Relaxed structures: I4/mmm Y2BiO2(001) on Fd-3m HfMo2(100)

2 cells of Y2BiO2(001) on 1 of HfMo2(100), with [110] along [011]; the film is strained by −2.3% and −2.3% in the plane and +1.9% along its normal. The learned potential PET-MAD placed the film on the substrate, for up to three pairs of terminations. DFT then relaxed up to 6 Å on each side of the interface, with the rest of the substrate held and the rest of the film rigid, and the same atoms of each slab alone.

The interface (4 Bi, 7 Hf, 14 Mo, 8 O and 8 Y atoms), relaxed in r2SCAN+rVV10:
41
Lattice="5.3282 0 0 0 5.3282 0 0 0 38.4" pbc="T T F"
Mo 2.673 1.129 7.011
Mo 2.672 4.164 6.991
Hf 0.011 0.002 7.865
Mo 1.333 2.67 8.722
Mo 4.009 2.666 8.724
Hf 2.67 5.327 9.708
Mo 0.003 1.328 10.6
Mo 0.003 3.996 10.606
Hf 2.665 2.665 11.549
Mo 1.332 0 12.485
Mo 3.996 0 12.485
Hf 0 2.664 13.427
Mo 2.659 1.341 14.349
Mo 2.659 3.988 14.349
Hf 5.324 0.001 15.29
Mo 1.304 2.664 16.262
Mo 3.982 2.664 16.266
Hf 2.649 0 17.086
Mo 5.296 1.223 18.113
Mo 5.296 4.102 18.113
Hf 2.594 2.663 18.839
Bi 2.142 5.327 20.1
Bi 5.005 2.662 20.602
Y 2.3 2.661 22.632
Y 4.984 5.325 22.617
O 0.975 1.322 23.749
O 3.637 1.322 23.725
O 0.975 4 23.749
O 3.637 4 23.725
Y 4.965 2.661 24.894
Y 2.312 5.325 24.907
Bi 2.306 2.661 27.068
Bi 4.97 5.325 27.068
Y 4.971 2.661 29.175
Y 2.306 5.325 29.175
O 0.974 1.327 30.417
O 3.641 1.33 30.416
O 0.977 3.994 30.416
O 3.638 3.991 30.417
Y 2.308 2.66 31.446
Y 4.972 5.324 31.446

The strained slab of I4/mmm Y2BiO2(001) alone (4 Bi, 8 O and 8 Y atoms), relaxed in r2SCAN+rVV10:
20
Lattice="5.3282 0 0 0 5.3282 0 0 0 25.6" pbc="T T F"
Bi 0.022 2.663 7.098
Bi 1.927 5.327 7.106
Y 2.29 2.659 9.615
Y 4.984 5.323 9.615
O 3.637 1.327 10.74
O 3.637 3.991 10.74
O 0.973 1.328 10.775
O 0.973 3.991 10.775
Y 4.96 2.659 11.887
Y 2.314 5.324 11.886
Bi 2.305 2.659 14.117
Bi 4.969 5.323 14.117
Y 4.97 2.659 16.224
Y 2.305 5.323 16.224
O 0.973 1.325 17.465
O 3.64 1.328 17.464
O 0.976 3.992 17.464
O 3.637 3.989 17.465
Y 2.306 2.658 18.494
Y 4.971 5.322 18.494

The interface (4 Bi, 7 Hf, 14 Mo, 8 O and 8 Y atoms), relaxed in r2SCAN+rVV10:
41
Lattice="5.3282 0 0 0 5.3282 0 0 0 38.4" pbc="T T F"
Mo 2.658 1.357 6.907
Hf 0.003 0.067 7.676
Mo 3.989 2.65 8.416
Mo 1.343 2.651 8.42
Hf 2.667 0.009 9.389
Mo 0.002 1.338 10.35
Mo 0.002 3.992 10.278
Hf 2.663 2.676 11.258
Mo 1.332 0 12.184
Mo 3.996 0 12.184
Hf 0 2.664 13.126
Mo 2.665 1.325 14.079
Mo 2.667 3.996 14.059
Hf 5.312 5.319 15.006
Mo 1.319 2.658 15.906
Mo 3.991 2.659 15.949
Hf 2.613 5.319 16.844
Mo 5.266 1.329 17.838
Mo 5.269 3.987 17.833
Hf 2.626 2.658 18.614
Mo 1.132 5.327 19.656
Bi 3.729 5.323 20.03
Bi 0.374 2.663 20.611
Y 3.015 2.675 22.728
Y 0.358 0.01 22.786
O 1.695 1.348 23.853
O 4.335 1.349 23.854
O 1.696 4.002 23.854
O 4.335 4 23.854
Y 3.019 0.011 25.032
Y 0.351 2.675 25.023
Bi 0.355 0.011 27.178
Bi 3.019 2.675 27.178
Y 3.02 0.012 29.285
Y 0.356 2.676 29.285
O 1.687 1.342 30.526
O 4.354 1.345 30.525
O 1.69 4.009 30.525
O 4.351 4.006 30.526
Y 0.357 0.011 31.555
Y 3.021 2.675 31.555

The interface (4 Bi, 7 Hf, 14 Mo, 8 O and 8 Y atoms), relaxed in r2SCAN+rVV10:
41
Lattice="5.3282 0 0 0 5.3282 0 0 0 40.32" pbc="T T F"
Mo 2.672 4.164 7.334
Mo 2.673 1.129 7.354
Hf 0.011 0.002 8.208
Mo 1.333 2.67 9.064
Mo 4.009 2.666 9.067
Hf 2.67 5.327 10.051
Mo 0.003 1.328 10.943
Mo 0.003 3.996 10.949
Hf 2.665 2.665 11.892
Mo 1.332 0 12.828
Mo 3.996 0 12.828
Hf 0 2.664 13.77
Mo 2.664 1.331 14.698
Mo 2.664 4 14.699
Hf 0.001 0.001 15.66
Mo 1.314 2.666 16.56
Mo 4.017 2.666 16.558
Hf 2.666 0.003 17.486
Mo 0.003 1.264 18.536
Mo 0.002 4.071 18.535
Hf 2.671 2.668 19.04
Y 2.685 0.007 21.459
Y 0.017 2.672 21.561
O 1.367 1.329 22.63
O 4 1.329 22.633
O 1.367 4.014 22.63
O 4 4.014 22.634
Y 0.02 0.008 23.772
Y 2.682 2.671 23.786
Bi 2.683 0.008 26.044
Bi 0.019 2.672 26.044
Y 0.014 0.007 28.295
Y 2.678 2.671 28.295
O 1.349 1.338 29.407
O 4.013 1.339 29.407
O 1.349 4.003 29.407
O 4.014 4.002 29.407
Y 2.682 0.007 30.575
Y 0.018 2.671 30.575
Bi 0.015 0.011 33.035
Bi 2.679 2.675 33.035

The strained slab of I4/mmm Y2BiO2(001) alone (4 Bi, 8 O and 8 Y atoms), relaxed in r2SCAN+rVV10:
20
Lattice="5.3282 0 0 0 5.3282 0 0 0 25.6" pbc="T T F"
Y 2.688 0.013 7.108
Y 0.024 2.677 7.107
O 1.356 1.344 8.147
O 4.02 1.345 8.147
O 1.356 4.008 8.147
O 4.02 4.008 8.147
Y 0.023 0.012 9.385
Y 2.687 2.676 9.386
Bi 2.686 0.012 11.495
Bi 0.022 2.676 11.495
Y 0.017 0.01 13.745
Y 2.681 2.675 13.745
O 1.352 1.342 14.857
O 4.016 1.343 14.857
O 1.352 4.007 14.857
O 4.016 4.006 14.857
Y 2.685 0.01 16.025
Y 0.021 2.674 16.025
Bi 0.017 0.015 18.485
Bi 2.681 2.679 18.485
